Relaxed surfaces of Sn7Ca3Sr6Se16 (Pm-3n)

Miller indices refer to the conventional cell with roughly a = 12.2 Å. A slab's termination, or an adsorbate's site, needn't be the most stable one. Unless it was free, the lattice is the bulk crystal's, which may come from another functional.

A (100) slab (6 Ca, 32 Se, 14 Sn and 12 Sr atoms), relaxed in r2SCAN+rVV10 with the first 32 atoms held:
64
Lattice="12.1713 0 0 0 12.1713 0 0 0 24.5968" pbc="T T F"
Se 0 0 10.811
Sr 3.073 0 10.811
Se 6.086 0 10.811
Sr 9.099 0 10.811
Sn 6.086 3.043 10.811
Sr 0 3.073 10.811
Se 3.071 3.111 10.811
Se 9.1 3.111 10.811
Se 0 6.086 10.811
Ca 3.043 6.086 10.811
Se 6.086 6.086 10.811
Ca 9.128 6.086 10.811
Sr 0 9.099 10.811
Se 3.071 9.06 10.811
Sn 6.086 9.128 10.811
Se 9.1 9.06 10.811
Se 6.086 2.974 13.825
Se 3.014 6.086 13.786
Sr 6.086 6.086 13.824
Se 9.157 6.086 13.786
Se 6.086 9.197 13.825
Sr 0 0 13.884
Se 3.111 0 13.882
Ca 6.086 0 13.854
Se 9.06 0 13.882
Sn 3.043 3.043 13.854
Sn 9.128 3.043 13.854
Se 0 3.071 13.922
Sn 0 6.086 13.854
Se 0 9.1 13.922
Sn 3.043 9.128 13.854
Sn 9.128 9.128 13.854
Sr 0 0 7.713
Se 3.114 0 7.802
Se 9.057 0 7.802
Se 0 3.065 7.824
Sr 6.086 6.086 7.801
Se 0 9.106 7.824
Ca 6.086 0 7.918
Se 6.086 2.976 7.932
Sn 0 6.086 7.925
Se 6.086 9.195 7.932
Sn 3.025 3.058 7.979
Sn 9.146 3.058 7.979
Se 3.019 6.086 7.954
Se 9.152 6.086 7.954
Sn 3.025 9.113 7.979
Sn 9.146 9.113 7.979
Sn 3.026 0 16.699
Sn 9.145 0 16.699
Ca 0 3.006 16.737
Ca 0 9.165 16.737
Se 6.086 0 16.788
Se 2.961 3.018 16.762
Sr 6.086 3.005 16.836
Se 9.21 3.018 16.762
Sr 3.026 6.086 16.789
Sr 9.145 6.086 16.789
Se 2.961 9.153 16.762
Sr 6.086 9.166 16.836
Se 9.21 9.153 16.762
Se 0 0 16.915
Se 0 6.086 16.856
Se 6.086 6.086 16.999

A (211) slab (18 Ca, 96 Se, 42 Sn and 36 Sr atoms), relaxed in r2SCAN+rVV10 with the first 80 atoms held:
192
Lattice="17.2128 0 0 0 21.0812 0 0 0 30.3554" pbc="T T F"
Se 0.028 3.458 12.733
Se 4.303 3.514 12.693
Se 12.91 3.514 12.693
Se 8.578 3.569 12.654
Sr 0 8.801 12.718
Sn 4.303 8.784 12.693
Sr 8.606 8.767 12.669
Sn 12.91 8.784 12.693
Se 17.185 13.998 12.733
Se 4.303 14.054 12.693
Se 8.635 14.11 12.654
Se 12.91 14.054 12.693
Sr 0 19.342 12.718
Sn 4.303 19.324 12.693
Sr 8.606 19.307 12.669
Sn 12.91 19.324 12.693
Ca 2.152 1.757 13.935
Sr 6.434 1.774 13.923
Sr 10.779 1.774 13.923
Sn 15.061 1.757 13.935
Se 6.435 6.971 13.891
Se 10.806 6.971 13.94
Sn 2.152 12.297 13.935
Sr 6.434 12.315 13.923
Sr 10.779 12.315 13.923
Ca 15.061 12.297 13.935
Se 6.406 17.512 13.94
Se 10.778 17.512 13.891
Se 15.013 7.004 13.987
Se 2.172 7.05 14.003
Se 2.2 17.545 13.987
Se 15.041 17.591 14.003
Se 0 0 15.178
Se 4.235 0.023 15.161
Se 8.606 0 15.178
Sn 0 5.27 15.178
Sn 4.303 5.27 15.178
Sn 8.606 5.27 15.178
Ca 12.91 5.27 15.178
Se 0 10.541 15.178
Se 4.235 10.518 15.194
Se 8.606 10.541 15.178
Se 12.978 10.564 15.161
Sn 0 15.811 15.178
Ca 4.303 15.811 15.178
Sn 8.606 15.811 15.178
Sn 12.91 15.811 15.178
Se 12.978 21.058 15.194
Se 2.172 3.491 16.352
Se 15.013 3.537 16.369
Se 10.806 3.569 16.415
Ca 2.152 8.784 16.42
Sr 6.434 8.767 16.432
Sr 10.779 8.767 16.432
Sn 15.061 8.784 16.42
Se 15.041 14.031 16.352
Se 2.2 14.077 16.369
Se 6.406 14.11 16.415
Sn 2.152 19.324 16.42
Sr 6.434 19.307 16.432
Sr 10.779 19.307 16.432
Ca 15.061 19.324 16.42
Se 6.435 3.569 16.464
Se 10.778 14.11 16.464
Sr 0 1.74 17.638
Se 0.028 7.083 17.623
Sr 0 12.28 17.638
Se 17.185 17.624 17.623
Sn 4.303 1.757 17.662
Sr 8.606 1.774 17.686
Sn 12.91 1.757 17.662
Se 4.303 7.027 17.662
Se 8.578 6.971 17.702
Se 12.91 7.027 17.662
Sn 4.303 12.297 17.662
Sr 8.606 12.315 17.686
Sn 12.91 12.297 17.662
Se 8.635 17.512 17.702
Se 4.303 17.568 17.662
Se 12.91 17.568 17.662
Se 4.408 10.65 7.734
Sr 17.048 5.033 7.847
Se 8.657 10.566 7.811
Sr 0.052 15.53 7.806
Se 4.53 21.027 7.764
Se 8.669 21.015 7.817
Sn 4.385 5.138 8.108
Sn 12.78 15.717 8.134
Sn 6.471 9.181 8.624
Se 2.141 3.644 8.849
Se 14.919 14.161 8.782
Sn 10.514 19.583 8.933
Se 10.7 3.384 8.998
Se 6.324 3.582 8.956
Se 6.457 14.011 9.027
Se 15.065 3.36 9.051
Sr 2.57 8.831 9.053
Se 2.039 13.925 9.075
Se 10.898 14.087 9.079
Sr 14.429 19.28 9.099
Ca 6.531 19.441 9.07
Sr 2.409 19.582 9.126
Ca 10.378 8.744 9.222
Sr 14.97 9.446 9.189
Se 17.059 17.78 9.733
Sn 8.702 1.838 9.842
Se 17.128 7.331 9.757
Sn 4.517 1.607 9.912
Se 12.924 7.527 9.873
Sn 8.372 12.333 9.896
Se 8.86 17.755 10.001
Ca 4.388 12.337 10.058
Se 8.587 6.878 10.249
Ca 12.804 1.998 10.327
Se 4.37 6.877 10.272
Sn 12.64 12.422 10.345
Se 4.35 17.682 10.251
Sn 17.182 1.937 10.387
Sn 0.183 12.417 10.374
Se 12.82 17.312 10.389
Sn 10.499 5.138 11.181
Sn 6.474 15.583 11.23
Se 15.01 0.089 11.27
Sr 14.757 5.451 11.286
Se 6.395 10.515 11.295
Se 10.87 21.066 11.339
Ca 6.479 5.194 11.439
Se 2.093 10.692 11.383
Ca 10.579 15.82 11.436
Sr 15.094 15.764 11.448
Sr 2.282 15.852 11.421
Sr 2.205 5.217 11.494
Se 10.868 10.544 11.453
Se 6.329 20.994 11.478
Se 2.124 0.026 11.607
Se 15.017 10.561 11.772
Se 15.017 21.061 18.583
Se 2.124 10.515 18.749
Sr 2.205 5.323 18.861
Ca 6.479 5.347 18.917
Se 6.329 10.628 18.877
Sr 2.282 15.77 18.935
Ca 10.579 15.802 18.919
Sr 15.094 15.858 18.907
Se 10.868 21.078 18.903
Se 10.87 10.556 19.016
Se 2.093 20.93 18.973
Se 6.395 0.025 19.06
Sr 14.757 5.09 19.069
Se 15.01 10.451 19.086
Sn 6.474 16.038 19.126
Sn 10.499 5.403 19.174
Ca 12.804 8.542 20.028
Sn 17.182 8.604 19.968
Se 12.82 14.31 19.967
Sn 0.183 19.205 19.981
Sn 12.64 19.2 20.01
Se 4.37 3.663 20.083
Se 8.587 3.662 20.106
Se 4.35 13.94 20.104
Ca 4.388 19.285 20.297
Sn 4.517 8.934 20.443
Se 8.86 13.867 20.355
Se 12.924 3.013 20.482
Sn 8.702 8.703 20.514
Sn 8.372 19.289 20.459
Se 17.128 3.21 20.598
Se 17.059 13.842 20.623
Ca 10.378 1.796 21.134
Sr 14.97 1.095 21.166
Sr 2.409 12.04 21.23
Sr 2.57 1.71 21.302
Se 15.065 7.18 21.304
Ca 6.531 12.181 21.285
Sr 14.429 12.342 21.257
Se 10.898 17.535 21.277
Se 6.457 17.61 21.328
Se 2.039 17.697 21.28
Se 6.324 6.958 21.4
Se 10.7 7.156 21.357
Sn 10.514 12.038 21.423
Se 2.141 6.896 21.506
Se 14.919 17.461 21.574
Sn 6.471 1.36 21.731
Sn 4.385 5.402 22.247
Sn 12.78 15.905 22.221
Sr 17.048 5.507 22.509
Se 8.669 10.607 22.538
Sr 0.052 16.092 22.55
Se 8.657 21.056 22.544
Se 4.53 10.594 22.591
Se 4.408 20.971 22.622

A (310) slab (18 Ca, 96 Se, 42 Sn and 36 Sr atoms), relaxed in r2SCAN+rVV10 with the first 64 atoms held:
192
Lattice="12.1713 0 0 0 38.4889 0 0 0 26.0619" pbc="T T F"
Se 6.086 19.196 11.549
Sn 3.043 0 11.605
Sn 9.128 0 11.605
Se 0 9.622 11.605
Sn 3.043 9.622 11.605
Se 6.086 9.622 11.605
Sn 9.128 9.622 11.605
Sn 3.043 19.244 11.605
Sn 9.128 19.244 11.605
Se 0 19.318 11.61
Se 0 28.867 11.605
Ca 3.043 28.867 11.605
Se 6.086 28.867 11.605
Ca 9.128 28.867 11.605
Se 0 38.415 11.599
Se 6.086 0.049 11.661
Se 3.014 26.045 12.545
Se 9.157 26.045 12.545
Ca 6.086 6.736 12.567
Sr 0 6.764 12.558
Se 3.111 6.763 12.558
Se 9.06 6.763 12.558
Sr 0 16.367 12.595
Se 3.071 16.379 12.632
Sn 6.086 16.358 12.567
Se 9.1 16.379 12.632
Sn 0 25.98 12.567
Sr 6.086 26.008 12.558
Ca 0 35.602 12.567
Se 2.974 35.611 12.594
Sr 6.086 35.612 12.595
Se 9.197 35.611 12.594
Se 0 3.849 13.529
Sr 3.073 3.849 13.529
Se 6.086 3.849 13.529
Sr 9.099 3.849 13.529
Sn 3.043 13.471 13.529
Se 6.086 13.477 13.455
Sn 9.128 13.471 13.529
Se 0 23.093 13.529
Sr 3.013 23.093 13.529
Se 6.086 23.093 13.529
Sr 9.158 23.093 13.529
Sn 3.043 32.716 13.529
Sn 9.128 32.716 13.529
Se 0 32.771 13.481
Se 0 13.415 13.578
Se 6.086 32.71 13.603
Se 3.071 29.807 14.427
Se 9.1 29.807 14.427
Sr 0 0.934 14.501
Se 3.111 0.935 14.5
Se 9.06 0.935 14.5
Ca 6.086 0.962 14.491
Ca 0 10.584 14.491
Se 2.974 10.575 14.464
Sr 6.086 10.575 14.463
Se 9.197 10.575 14.464
Se 3.014 20.142 14.513
Se 9.157 20.142 14.513
Sn 0 20.207 14.491
Sr 6.086 20.178 14.501
Sr 0 29.819 14.463
Sn 6.086 29.829 14.491
Se 0 1.761 7.745
Se 0 11.273 7.738
Se 6.086 2.001 7.771
Se 6.086 20.909 7.774
Se 6.086 30.631 7.799
Se 0 30.723 7.809
Sn 3.036 11.302 7.897
Sn 9.135 11.302 7.897
Se 6.086 11.507 7.855
Se 0 21.184 7.887
Sn 3.034 30.553 7.942
Sn 9.138 30.553 7.942
Ca 3.022 1.815 7.993
Ca 9.149 1.815 7.993
Sn 3.057 21.061 7.972
Sn 9.114 21.061 7.972
Se 2.985 8.68 8.742
Sr 6.086 8.684 8.711
Se 9.186 8.68 8.742
Sr 0 18.376 8.723
Ca 0 8.69 8.841
Se 3.104 18.384 8.801
Se 9.068 18.384 8.801
Sr 0 27.855 8.782
Se 3.06 27.968 8.818
Se 9.111 27.968 8.818
Sn 6.086 28.129 8.788
Se 3.023 37.631 8.839
Sr 6.086 37.601 8.828
Se 9.148 37.631 8.839
Sn 0 37.671 8.836
Ca 6.086 18.347 8.858
Se 6.086 34.698 9.65
Se 0 5.886 9.695
Sr 3.043 15.443 9.739
Sr 9.129 15.443 9.739
Se 0 15.458 9.659
Sr 2.998 34.658 9.704
Sr 9.173 34.658 9.704
Se 6.086 5.817 9.811
Se 6.086 25.046 9.754
Se 0 34.579 9.789
Sn 3.036 5.926 9.911
Sn 9.135 5.926 9.911
Se 6.086 15.503 9.897
Sn 3.182 25.189 9.911
Sn 8.99 25.189 9.911
Se 0 25.047 9.997
Sn 6.086 3.009 10.364
Sr 0 12.478 10.424
Se 3.096 12.455 10.43
Se 9.075 12.455 10.43
Sn 0 31.743 10.358
Sr 0 2.961 10.54
Ca 6.086 12.474 10.509
Sr 6.086 22.135 10.486
Ca 0 22.172 10.544
Se 3.03 31.646 10.477
Se 9.141 31.646 10.477
Se 3.061 2.944 10.56
Se 9.11 2.944 10.56
Se 2.991 22.097 10.583
Se 9.18 22.097 10.583
Sr 6.086 31.774 10.557
Se 6.086 7.642 15.419
Se 0 17.15 15.52
Ca 3.052 17.284 15.492
Ca 9.12 17.284 15.492
Se 0 36.529 15.532
Se 0 7.769 15.58
Se 6.086 26.88 15.649
Sn 3.052 36.478 15.642
Se 6.086 36.489 15.599
Sn 9.119 36.478 15.642
Sn 3.11 7.594 15.727
Sn 9.062 7.594 15.727
Se 6.086 17.373 15.758
Sn 2.998 26.811 15.867
Sn 9.174 26.811 15.867
Se 0 26.874 15.874
Sn 6.086 4.646 16.241
Sn 0 14.381 16.17
Se 3.018 14.406 16.186
Se 9.153 14.406 16.186
Ca 6.086 33.584 16.239
Sr 6.086 14.373 16.32
Ca 0 23.974 16.271
Sr 0 33.609 16.314
Se 3.123 33.634 16.318
Se 9.049 33.634 16.318
Se 3.066 4.83 16.418
Se 9.106 4.83 16.418
Sr 0 4.799 16.463
Sr 6.086 23.937 16.454
Se 2.97 24.098 16.47
Se 9.201 24.098 16.47
Sn 3.042 1.782 17.186
Sn 9.129 1.782 17.186
Se 6.086 1.897 17.216
Sn 2.974 20.916 17.248
Sn 9.198 20.916 17.248
Sr 3.025 11.497 17.308
Sr 9.146 11.497 17.308
Se 0 21.204 17.295
Sr 3.05 30.723 17.27
Sr 9.121 30.723 17.27
Se 0 1.917 17.378
Se 0 11.339 17.402
Se 6.086 21.018 17.432
Se 6.086 30.887 17.372
Se 6.086 11.571 17.483
Se 0 30.836 17.533
Ca 6.086 28.152 18.132
Ca 0 37.753 18.101
Sr 6.086 8.646 18.218
Sn 0 8.74 18.152
Se 3.011 18.335 18.187
Se 9.16 18.335 18.187
Sr 0 18.412 18.242
Se 3.066 8.604 18.275
Se 9.106 8.604 18.275
Sn 6.086 18.463 18.274
Se 2.952 37.541 18.313
Se 9.219 37.541 18.313
Sr 6.086 37.695 18.294
Se 3.166 27.9 18.479
Se 9.006 27.9 18.479
Sr 0 28.041 18.528

A (210) slab (12 Ca, 64 Se, 28 Sn and 24 Sr atoms), relaxed in r2SCAN+rVV10 with the first 48 atoms held:
128
Lattice="12.1713 0 0 0 27.2157 0 0 0 29.0079" pbc="T T F"
Sr 0 4.069 13.116
Se 3.071 4.052 13.082
Sn 6.086 4.082 13.143
Se 9.1 4.052 13.082
Se 0 10.886 13.143
Sn 3.043 10.886 13.143
Se 6.086 10.886 13.143
Sn 9.128 10.886 13.143
Sn 6.086 17.69 13.143
Se 0 24.494 13.143
Sr 3.013 24.494 13.143
Se 6.086 24.494 13.143
Sr 9.158 24.494 13.143
Sr 0 17.704 13.17
Se 3.071 17.721 13.204
Se 9.1 17.721 13.204
Se 6.086 14.964 14.43
Se 0 1.287 14.509
Sn 3.043 1.361 14.504
Sn 9.128 1.361 14.504
Sr 0 8.191 14.491
Se 3.111 8.19 14.491
Ca 6.086 8.165 14.504
Se 9.06 8.19 14.491
Sn 3.043 14.969 14.504
Sn 9.128 14.969 14.504
Se 3.014 21.711 14.534
Sr 6.086 21.746 14.517
Se 9.157 21.711 14.534
Sn 0 21.773 14.504
Se 6.086 1.417 14.552
Se 0 14.92 14.56
Se 2.974 12.234 15.839
Sr 6.086 12.234 15.838
Se 9.197 12.234 15.839
Se 0 5.443 15.865
Sr 3.073 5.443 15.865
Se 6.086 5.443 15.865
Sr 9.099 5.443 15.865
Ca 0 12.247 15.865
Se 0 19.051 15.865
Ca 3.043 19.051 15.865
Se 6.086 19.051 15.865
Ca 9.128 19.051 15.865
Ca 0 25.855 15.865
Se 2.974 25.868 15.89
Sr 6.086 25.868 15.891
Se 9.197 25.868 15.89
Sr 0 1.136 7.821
Sn 6.086 1.111 7.837
Se 3.021 1.232 7.851
Se 9.15 1.232 7.851
Se 6.086 25.914 9.02
Sr 6.086 5.333 9.094
Se 0 12.097 9.134
Sn 3.011 25.986 9.09
Sn 9.16 25.986 9.09
Sn 0 5.419 9.162
Se 3.064 5.4 9.174
Se 9.107 5.4 9.174
Se 6.086 12.326 9.213
Se 0 25.702 9.174
Sn 3.053 12.121 9.334
Sn 9.118 12.121 9.334
Se 6.086 2.591 10.208
Se 0 2.904 10.272
Ca 3.029 2.715 10.35
Ca 9.142 2.715 10.35
Sr 6.086 9.666 10.433
Sr 6.086 23.067 10.393
Se 2.986 9.55 10.455
Se 9.186 9.55 10.455
Ca 0 9.668 10.505
Se 2.977 23.006 10.513
Se 9.195 23.006 10.513
Ca 0 23.081 10.584
Sn 3.102 6.718 11.541
Sn 9.069 6.718 11.541
Se 0 6.783 11.524
Se 3.014 27.185 11.604
Se 9.157 27.185 11.604
Se 6.086 6.795 11.698
Sr 0 13.488 11.702
Se 3.091 13.491 11.723
Se 9.081 13.491 11.723
Sn 0 27.002 11.717
Sr 6.086 0.005 11.768
Ca 6.086 13.454 11.787
Se 6.086 20.414 11.822
Se 0 20.538 11.966
Sn 3.08 20.552 11.954
Sn 9.092 20.552 11.954
Sn 3.051 9.599 16.889
Sn 9.121 9.599 16.889
Se 6.086 9.474 16.996
Se 0 9.661 17.046
Se 3.125 2.62 17.077
Ca 6.086 2.644 17.079
Se 9.047 2.62 17.077
Se 3.012 16.296 17.063
Sr 6.086 16.291 17.128
Se 9.159 16.296 17.063
Sr 0 2.683 17.157
Sn 0 16.085 17.157
Se 0 23.234 17.333
Sn 2.949 23.061 17.405
Se 6.086 23.053 17.354
Sn 9.223 23.061 17.405
Sn 3.038 27.171 18.359
Sn 9.134 27.171 18.359
Se 0 13.693 18.487
Sr 3.075 13.67 18.48
Sr 9.097 13.67 18.48
Se 0 27.19 18.483
Se 6.086 0.035 18.572
Se 6.086 13.702 18.649
Sr 0 20.459 18.569
Se 3.063 20.464 18.563
Se 9.108 20.464 18.563
Sn 6.086 20.656 18.741
Ca 6.086 24.531 19.794
Se 3.116 24.493 19.897
Se 9.055 24.493 19.897
Sr 0 24.569 20.005
Sr 3.022 21.824 21.195
Sr 9.149 21.824 21.195
Se 6.086 21.939 21.242
Se 0 21.798 21.376
